Relaxed structures: P-62m TaN(11-20) on Im-3m W(100)

3 cells of TaN(11-20) on 8 of W(100), with [1-100] along [01-1]; the film is strained by +2.5% and −0.7% in the plane and −0.4% along its normal. The learned potential PET-MAD placed the film on the substrate, for up to three pairs of terminations. DFT then relaxed up to 6 Å on each side of the interface, with the rest of the substrate held and the rest of the film rigid, and the same atoms of each slab alone.

The interface (45 N, 45 Ta and 64 W atoms), relaxed in r2SCAN+rVV10:
154
Lattice="6.3177 6.3177 0 -6.3177 6.3177 0 0 0 38.4" pbc="T T F"
W -1.573 1.579 7.194
W -4.732 4.738 7.194
W -1.573 4.738 7.194
W 1.586 4.738 7.194
W -4.732 7.897 7.194
W -1.573 7.897 7.194
W 1.586 7.897 7.194
W -1.573 11.055 7.194
W -3.156 3.159 8.588
W 0.002 3.159 8.588
W -6.315 6.318 8.588
W -3.156 6.318 8.588
W 0.002 6.318 8.588
W 3.161 6.318 8.588
W -3.156 9.477 8.588
W 0.002 9.477 8.588
W -1.579 1.579 10.239
W 1.58 1.579 10.239
W -4.738 4.738 10.239
W -1.579 4.738 10.239
W 1.58 4.738 10.239
W 4.739 4.738 10.239
W -1.579 7.897 10.239
W 1.58 7.897 10.239
W 0 0 11.783
W -3.159 3.159 11.783
W 0 3.159 11.783
W 3.159 3.159 11.783
W -3.159 6.318 11.783
W 0 6.318 11.783
W 3.159 6.318 11.783
W 0 9.476 11.783
W -1.582 1.582 13.382
W 1.58 1.581 13.365
W -4.738 4.737 13.365
W -1.577 4.736 13.382
W 1.583 4.737 13.382
W 4.736 4.739 13.388
W -1.577 7.896 13.388
W 1.577 7.899 13.382
W -3.153 6.322 14.916
W -0.006 6.311 14.948
W 3.166 6.325 14.948
W 6.312 6.314 14.916
W -3.147 9.473 14.944
W -0.011 9.482 14.944
W 0.007 3.149 14.951
W -3.165 3.17 14.951
W 1.603 4.708 16.519
W -4.762 4.768 16.487
W -4.713 7.868 16.487
W 1.557 7.929 16.519
W -1.548 1.599 16.556
W -1.61 4.72 16.556
W 4.739 4.758 16.577
W -1.58 7.879 16.577
W -3.098 6.307 17.997
W 6.258 6.331 17.997
W 3.079 3.234 18.126
W 0.159 6.055 18.121
W 3.001 6.581 18.121
W 0.08 9.404 18.127
W 0.085 3.099 18.213
W 3.075 9.538 18.212
N 1.783 2.433 19.667
N -0.293 4.5 19.716
N 3.453 8.14 19.717
N 1.376 10.207 19.667
N 5.6 6.128 19.856
N -2.441 6.512 19.855
N 1.58 6.32 19.969
N 3.662 4.174 20.076
N -0.501 8.466 20.076
Ta 0.57 1.12 20.673
Ta -1.579 3.161 20.664
Ta 1.58 4.233 20.723
Ta -3.728 5.202 20.673
Ta -2.652 8.431 20.73
Ta 1.58 8.407 20.724
Ta -0.505 10.527 20.731
Ta -0.555 6.329 20.767
Ta 3.715 6.311 20.768
N 2.439 2.982 22.3
N 0.343 5.088 22.303
N 4.942 5.434 22.32
N -1.782 7.206 22.319
N 2.817 7.552 22.304
N 0.722 9.658 22.301
N 0.526 1.061 22.727
N -1.579 3.161 22.725
N -3.683 5.262 22.727
Ta 0.525 3.171 23.292
Ta 3.688 4.209 23.314
Ta -1.585 5.27 23.304
Ta 1.58 6.32 23.316
Ta -3.692 7.379 23.299
Ta 4.745 7.371 23.306
Ta -0.527 8.431 23.314
Ta 2.635 9.47 23.294
Ta 0.534 11.58 23.3
N 1.76 2.305 24.872
N -0.346 4.411 24.872
N 5.613 6.125 24.874
N -2.452 6.517 24.872
N 3.507 8.231 24.874
N 1.401 10.337 24.874
N 3.687 4.214 25.34
N 1.581 6.32 25.34
N -0.525 8.426 25.34
Ta 0.527 1.057 25.895
Ta -1.579 3.163 25.895
Ta 1.578 4.215 25.891
Ta -3.685 5.269 25.895
Ta -0.528 6.32 25.891
Ta 3.685 6.321 25.892
Ta -2.633 8.426 25.891
Ta 1.579 8.426 25.892
Ta -0.527 10.532 25.892
N 2.483 3.011 27.495
N 0.377 5.117 27.495
N 4.898 5.422 27.498
N -1.729 7.222 27.495
N 2.792 7.527 27.498
N 0.686 9.633 27.498
N 0.532 1.057 27.884
N -1.574 3.163 27.884
N -3.68 5.269 27.884
Ta 0.525 3.159 28.449
Ta -1.581 5.265 28.449
Ta -3.687 7.371 28.449
Ta 4.748 7.38 28.446
Ta 2.642 9.486 28.446
Ta 0.536 11.592 28.446
Ta 3.689 4.215 28.611
Ta 1.583 6.321 28.611
Ta -0.523 8.427 28.611
N 1.655 2.183 30.039
N -0.451 4.289 30.039
N 5.735 6.264 30.044
N -2.557 6.395 30.039
N 3.63 8.37 30.044
N 1.524 10.476 30.044
Ta 1.607 4.244 30.82
Ta -0.498 6.35 30.82
Ta 3.688 6.324 30.849
Ta 1.582 8.43 30.849
Ta -2.604 8.456 30.82
Ta -0.524 10.536 30.849
N 3.703 4.233 31.007
N 1.597 6.339 31.007
N -0.509 8.445 31.007
Ta 0.54 1.065 31.23
Ta -1.566 3.171 31.23
Ta -3.672 5.277 31.23

The strained slab of P-62m TaN(11-20) alone (45 N and 45 Ta atoms), relaxed in r2SCAN+rVV10:
90
Lattice="6.3177 6.3177 0 -6.3177 6.3177 0 0 0 25.6" pbc="T T F"
N 1.758 2.292 7.1
N -0.348 4.398 7.1
N 5.624 6.153 7.101
N -2.453 6.503 7.1
N 3.518 8.259 7.101
N 1.413 10.365 7.101
N 3.691 4.222 7.475
N 1.585 6.328 7.475
N -0.52 8.434 7.475
Ta 1.556 4.196 7.923
Ta -0.55 6.302 7.923
Ta 3.72 6.354 7.923
Ta -2.656 8.408 7.923
Ta 1.614 8.46 7.923
Ta -0.492 10.566 7.923
Ta 0.533 1.063 7.986
Ta -1.573 3.169 7.986
Ta -3.679 5.275 7.986
N 2.445 2.98 9.587
N 0.339 5.086 9.587
N 4.938 5.464 9.588
N -1.767 7.191 9.587
N 2.832 7.569 9.588
N 0.726 9.675 9.588
N 0.532 1.063 10.037
N -1.574 3.169 10.037
N -3.68 5.274 10.037
Ta 0.533 3.176 10.579
Ta 3.691 4.221 10.569
Ta -1.573 5.282 10.579
Ta 1.586 6.327 10.569
Ta -3.679 7.388 10.579
Ta 4.743 7.372 10.581
Ta -0.52 8.433 10.569
Ta 2.637 9.478 10.581
Ta 0.531 11.584 10.581
N 1.765 2.312 12.148
N -0.341 4.418 12.148
N 5.618 6.132 12.149
N -2.447 6.523 12.148
N 3.512 8.238 12.149
N 1.406 10.344 12.149
N 3.692 4.221 12.615
N 1.586 6.327 12.615
N -0.52 8.432 12.615
Ta 0.531 1.064 13.17
Ta -1.575 3.169 13.17
Ta 1.583 4.221 13.166
Ta -3.681 5.275 13.17
Ta -0.523 6.327 13.166
Ta 3.69 6.327 13.168
Ta -2.629 8.433 13.166
Ta 1.584 8.433 13.168
Ta -0.522 10.539 13.168
N 2.488 3.018 14.771
N 0.382 5.123 14.771
N 4.902 5.428 14.773
N -1.724 7.229 14.771
N 2.796 7.534 14.773
N 0.691 9.64 14.773
N 0.536 1.064 15.16
N -1.569 3.17 15.16
N -3.675 5.276 15.16
Ta 0.53 3.166 15.724
Ta -1.576 5.272 15.724
Ta -3.682 7.378 15.724
Ta 4.753 7.387 15.722
Ta 2.647 9.493 15.722
Ta 0.541 11.599 15.722
Ta 3.694 4.222 15.886
Ta 1.588 6.328 15.886
Ta -0.518 8.434 15.886
N 1.66 2.19 17.314
N -0.446 4.296 17.314
N 5.74 6.271 17.32
N -2.552 6.402 17.314
N 3.634 8.377 17.32
N 1.528 10.483 17.32
Ta 1.612 4.251 18.096
Ta 3.692 6.331 18.124
Ta -0.494 6.356 18.096
Ta 1.586 8.437 18.124
Ta -2.6 8.462 18.096
Ta -0.52 10.543 18.124
N 3.707 4.24 18.283
N 1.601 6.346 18.283
N -0.505 8.452 18.283
Ta 0.545 1.072 18.506
Ta -1.561 3.178 18.506
Ta -3.667 5.284 18.506
